Relaxed structures: P63/mmc RhTe(10-10) on R32 Ni3S2(01-12)

1 cell of RhTe(10-10) on 1 of Ni3S2(01-12), with [1-210] along [01-1-1]; the film is strained by +0.4% and −0.6% in the plane and +0.2% along its normal. The learned potential PET-MAD placed the film on the substrate, for up to three pairs of terminations. DFT then relaxed up to 6 Å on each side of the interface, with the rest of the substrate held and the rest of the film rigid, and the same atoms of each slab alone.

The interface (15 Ni, 8 Rh, 10 S and 8 Te atoms), relaxed in r2SCAN+rVV10:
41
Lattice="4.0214 0 0 0 5.6594 0 0 0 40.32" pbc="T T F"
Ni 1.549 2.153 6.723
S 3.522 2.856 6.913
S 1.251 0.067 7.156
Ni 3.273 4.9 7.694
Ni 0.142 1.425 8.545
Ni 1.231 4.926 9.211
S 3.207 5.646 9.918
S 1.131 2.82 9.991
Ni 3.127 2.097 10.666
Ni 0.137 4.273 11.37
Ni 1.133 2.108 12.11
S 1.089 0 12.829
S 3.128 2.83 12.79
Ni 3.083 4.937 13.509
Ni 0.078 1.444 14.238
Ni 1.086 4.942 14.968
S 3.084 5.657 15.649
S 1.039 2.839 15.682
Ni 3.039 2.102 16.357
Ni 0.023 4.277 17.118
Ni 1.04 2.067 17.803
S 3.06 2.793 18.462
S 0.904 0.01 18.63
Ni 2.9 4.887 19.276
Ni 3.969 1.438 19.973
Te 1.337 3.565 21.025
Rh 3.453 5.143 21.94
Rh 3.289 2.304 22.323
Te 1.322 0.851 23.18
Te 3.332 3.863 24.414
Rh 1.301 2.42 25.534
Rh 1.333 5.254 25.531
Te 3.33 1.022 26.691
Te 1.319 3.852 27.85
Rh 3.328 2.439 29.026
Rh 3.332 5.264 29.026
Te 1.319 1.022 30.111
Te 3.327 3.85 31.381
Rh 1.319 2.388 32.343
Rh 1.316 5.31 32.34
Te 3.326 1.019 33.579

The slab of R32 Ni3S2(01-12) alone (15 Ni and 10 S atoms), relaxed in r2SCAN+rVV10:
25
Lattice="4.0214 0 0 0 5.6594 0 0 0 25.92" pbc="T T F"
Ni 1.549 2.153 6.5
S 3.522 2.856 6.69
S 1.251 0.067 6.933
Ni 3.273 4.9 7.471
Ni 0.142 1.425 8.321
Ni 1.231 4.926 8.988
S 3.207 5.646 9.694
S 1.131 2.82 9.767
Ni 3.127 2.097 10.443
Ni 0.137 4.273 11.146
Ni 1.133 2.108 11.887
S 1.089 0 12.606
S 3.128 2.83 12.567
Ni 3.083 4.937 13.286
Ni 0.078 1.444 14.015
Ni 1.102 4.932 14.73
S 3.089 5.651 15.427
S 1.038 2.821 15.46
Ni 3.021 2.096 16.145
Ni 0.047 4.255 16.836
Ni 1 2.084 17.593
S 2.9 2.951 18.247
S 0.812 0.007 18.552
Ni 2.786 4.992 18.747
Ni 3.572 1.433 19.448

The strained slab of P63/mmc RhTe(10-10) alone (8 Rh and 8 Te atoms), relaxed in r2SCAN+rVV10:
16
Lattice="4.0214 0 0 0 5.6594 0 0 0 25.92" pbc="T T F"
Te 1.31 3.813 6.71
Rh 3.319 2.42 7.91
Rh 3.322 5.207 7.91
Te 1.31 0.984 8.868
Te 3.32 3.814 10.118
Rh 1.309 2.4 11.225
Rh 1.31 5.228 11.225
Te 3.32 0.984 12.38
Te 1.31 3.814 13.539
Rh 3.319 2.401 14.714
Rh 3.322 5.226 14.715
Te 1.309 0.984 15.8
Te 3.317 3.812 17.069
Rh 1.31 2.35 18.031
Rh 1.307 5.272 18.028
Te 3.317 0.982 19.268

The interface (15 Ni, 8 Rh, 10 S and 8 Te atoms), relaxed in r2SCAN+rVV10:
41
Lattice="4.0214 0 0 0 5.6594 0 0 0 40.96" pbc="T T F"
S 1.056 0.075 6.708
Ni 3.062 5.271 7.368
Ni 0.332 1.447 8.241
Ni 1.132 4.856 8.789
S 3.146 5.641 9.505
S 1.162 2.838 9.568
Ni 3.137 2.088 10.234
Ni 0.109 4.27 10.947
Ni 1.138 2.113 11.684
S 1.089 0 12.407
S 3.128 2.83 12.368
Ni 3.083 4.937 13.087
Ni 0.078 1.444 13.816
Ni 1.094 4.937 14.545
S 3.089 0 15.225
S 1.048 2.825 15.256
Ni 3.045 2.101 15.95
Ni 0.039 4.257 16.672
Ni 1.056 2.085 17.388
S 3.039 2.819 18.096
S 1.003 5.643 18.102
Ni 2.997 4.918 18.796
Ni 4.003 1.461 19.505
Ni 0.996 5.061 20.303
S 3 0.123 20.868
Te 1.094 2.843 21.384
Rh 3.104 1.671 22.704
Rh 3.537 4.502 22.731
Te 1.221 0.341 23.952
Te 3.255 3.155 25.028
Rh 1.209 1.766 26.218
Rh 1.282 4.587 26.223
Te 3.255 0.324 27.384
Te 1.244 3.154 28.543
Rh 3.254 1.741 29.719
Rh 3.257 4.566 29.72
Te 1.244 0.324 30.804
Te 3.252 3.152 32.074
Rh 1.245 1.69 33.036
Rh 1.241 4.612 33.033
Te 3.252 0.321 34.272

The slab of R32 Ni3S2(01-12) alone (15 Ni and 10 S atoms), relaxed in r2SCAN+rVV10:
25
Lattice="4.0214 0 0 0 5.6594 0 0 0 28" pbc="T T F"
S 1.056 0.075 6.896
Ni 3.062 5.271 7.557
Ni 0.332 1.447 8.429
Ni 1.132 4.856 8.977
S 3.146 5.641 9.693
S 1.162 2.838 9.757
Ni 3.137 2.088 10.422
Ni 0.109 4.27 11.135
Ni 1.138 2.113 11.872
S 1.089 0 12.595
S 3.128 2.83 12.556
Ni 3.083 4.937 13.275
Ni 0.078 1.444 14.004
Ni 1.094 4.937 14.733
S 3.089 0 15.413
S 1.042 2.832 15.437
Ni 3.037 2.107 16.134
Ni 0.039 4.264 16.866
Ni 1.046 2.087 17.569
S 3.009 2.842 18.265
S 1.037 5.628 18.291
Ni 3.039 4.9 19.012
Ni 3.895 1.471 19.581
Ni 1.093 5.242 20.441
S 3.103 0.123 21.079

The interface (15 Ni, 8 Rh, 10 S and 8 Te atoms), relaxed in r2SCAN+rVV10:
41
Lattice="4.0214 0 0 0 5.6594 0 0 0 40.32" pbc="T T F"
Ni 0.736 4.195 6.575
Ni 1.467 2.078 7.229
S 3.426 2.827 7.428
S 1.297 0.076 7.8
Ni 3.246 4.909 8.379
Ni 0.137 1.45 9.137
Ni 1.218 4.935 9.855
S 3.201 0 10.535
S 1.125 2.824 10.585
Ni 3.123 2.106 11.266
Ni 0.117 4.274 11.987
Ni 1.133 2.108 12.716
S 1.089 0 13.435
S 3.128 2.83 13.396
Ni 3.083 4.937 14.115
Ni 0.069 1.448 14.849
Ni 1.092 4.946 15.57
S 3.077 0.026 16.234
S 1.019 2.827 16.314
Ni 3.013 2.119 16.983
Ni 0.045 4.318 17.686
Ni 0.983 2.126 18.634
S 2.984 3.006 18.984
S 0.951 5.596 19.233
Ni 2.967 5.063 19.876
Te 0.946 2.264 21.236
Rh 2.953 0.824 22.218
Rh 2.951 3.675 22.288
Te 0.947 5.088 23.344
Te 2.954 2.235 24.532
Rh 0.947 0.816 25.67
Rh 0.949 3.651 25.661
Te 2.955 5.064 26.826
Te 0.944 2.235 27.985
Rh 2.954 0.822 29.16
Rh 2.957 3.647 29.161
Te 0.944 5.064 30.246
Te 2.952 2.233 31.515
Rh 0.945 0.77 32.477
Rh 0.942 3.692 32.474
Te 2.952 5.062 33.714

The slab of R32 Ni3S2(01-12) alone (15 Ni and 10 S atoms), relaxed in r2SCAN+rVV10:
25
Lattice="4.0214 0 0 0 5.6594 0 0 0 25.92" pbc="T T F"
Ni 0.736 4.195 6.507
Ni 1.467 2.078 7.161
S 3.426 2.827 7.361
S 1.297 0.076 7.731
Ni 3.246 4.909 8.311
Ni 0.137 1.45 9.069
Ni 1.218 4.935 9.787
S 3.201 0 10.467
S 1.125 2.824 10.518
Ni 3.123 2.106 11.198
Ni 0.117 4.274 11.919
Ni 1.133 2.108 12.648
S 3.128 2.83 13.328
S 1.089 0 13.367
Ni 3.083 4.937 14.047
Ni 0.061 1.448 14.797
Ni 1.113 4.924 15.487
S 1.037 2.816 16.244
S 3.099 5.651 16.165
Ni 3.014 2.11 16.981
Ni 0.117 4.324 17.63
Ni 0.946 2.116 18.471
Ni 2.306 5.117 18.947
S 2.902 3.03 19.02
S 0.359 0.189 19.313
